Relaxed structures from a DFT study of gaseous HfCl4(SMe2); name: tetrachloro(dimethyl sulfide)hafnium

They can include metastable forms and fragments. An ion may have rearranged or come apart. Learned potentials proposed many of the starting structures.

The neutral form of HfCl4(SMe2) (2 C, 4 Cl, 6 H, 1 Hf and 1 S atoms, singlet), relaxed in ωB97X-D3(BJ):
14
pbc="F F F"
Hf 0.843 -1.893 0.387
Cl 1.772 -3.797 1.38
Cl 2.638 -1.311 -1.016
Cl -1.108 -2.87 -0.488
Cl 0.567 -0.565 2.305
C -1.785 0.618 -0.117
S -0.233 0.247 -0.938
C 0.747 1.675 -0.468
H -2.226 1.52 -0.563
H -1.623 0.755 0.96
H -2.451 -0.238 -0.286
H 0.793 1.763 0.626
H 0.31 2.579 -0.913
H 1.756 1.518 -0.869

The cation of HfCl4(SMe2) (2 C, 4 Cl, 6 H, 1 Hf and 1 S atoms, charge +1, doublet), relaxed in ωB97X-D3(BJ):
14
pbc="F F F"
Hf 1.135 -2.623 0.453
Cl 1.823 -4.371 1.759
Cl 2.656 -2.059 -1.181
Cl -0.92 -2.994 -0.542
Cl 0.805 -0.648 1.717
C -1.816 0.73 -0.094
S -0.196 0.523 -0.782
C 0.613 2.053 -0.402
H -2.333 1.512 -0.674
H -1.74 1.031 0.961
H -2.341 -0.229 -0.196
H 0.505 2.282 0.668
H 0.141 2.845 -1.008
H 1.67 1.947 -0.678

The anion of HfCl4(SMe2) (2 C, 4 Cl, 6 H, 1 Hf and 1 S atoms, charge -1, doublet), relaxed in ωB97X-D3(BJ):
14
pbc="F F F"
Hf 0.903 -1.871 0.355
Cl 2.413 -3.282 1.628
Cl 2.235 -1.993 -1.684
Cl -1.259 -2.781 -0.411
Cl 0.193 -0.641 2.366
C -1.759 0.636 -0.23
S -0.138 0.272 -0.908
C 0.768 1.695 -0.293
H -2.161 1.557 -0.678
H -1.692 0.722 0.863
H -2.4 -0.22 -0.481
H 0.744 1.7 0.806
H 0.346 2.626 -0.701
H 1.806 1.579 -0.633

The neutral form of HfCl3(SMe2) (2 C, 3 Cl, 6 H, 1 Hf and 1 S atoms, doublet), relaxed in ωB97X-D3(BJ):
13
pbc="F F F"
Hf -2.068 -0.71 -0.294
Cl -1.336 -2.832 -1.065
Cl -4.239 -0.859 0.58
Cl -1.738 1.399 -1.323
C 1.46 -0.412 -0.857
S 0.407 -0.569 0.594
C 0.606 1.056 1.33
H 1.36 -1.348 -1.423
H 2.505 -0.281 -0.542
H 1.129 0.435 -1.474
H 0.317 1.838 0.615
H -0.053 1.1 2.208
H 1.649 1.184 1.651

The cation of HfCl3(SMe2) (2 C, 3 Cl, 6 H, 1 Hf and 1 S atoms, charge +1, singlet), relaxed in ωB97X-D3(BJ):
13
pbc="F F F"
Hf -1.856 -0.845 -0.432
Cl -1.591 -2.837 -1.523
Cl -3.205 -0.795 1.413
Cl -1.993 0.999 -1.785
C 1.528 -0.359 -0.803
S 0.452 -0.555 0.633
C 0.363 1.114 1.316
H 1.556 -1.326 -1.324
H 2.534 -0.119 -0.433
H 1.16 0.432 -1.469
H 0.049 1.838 0.554
H -0.354 1.087 2.148
H 1.359 1.366 1.705

The anion of HfCl3(SMe2) (2 C, 3 Cl, 6 H, 1 Hf and 1 S atoms, charge -1, singlet), relaxed in ωB97X-D3(BJ):
13
pbc="F F F"
Hf -2.124 -0.753 -0.22
Cl -1.34 -3.017 -0.704
Cl -4.452 -0.826 0.324
Cl -1.708 1.42 -1.252
C 1.482 -0.331 -0.892
S 0.354 -0.571 0.52
C 0.642 1.013 1.316
H 1.385 -1.226 -1.522
H 2.525 -0.233 -0.553
H 1.179 0.556 -1.469
H 0.316 1.829 0.656
H 0.03 1.023 2.227
H 1.71 1.116 1.569
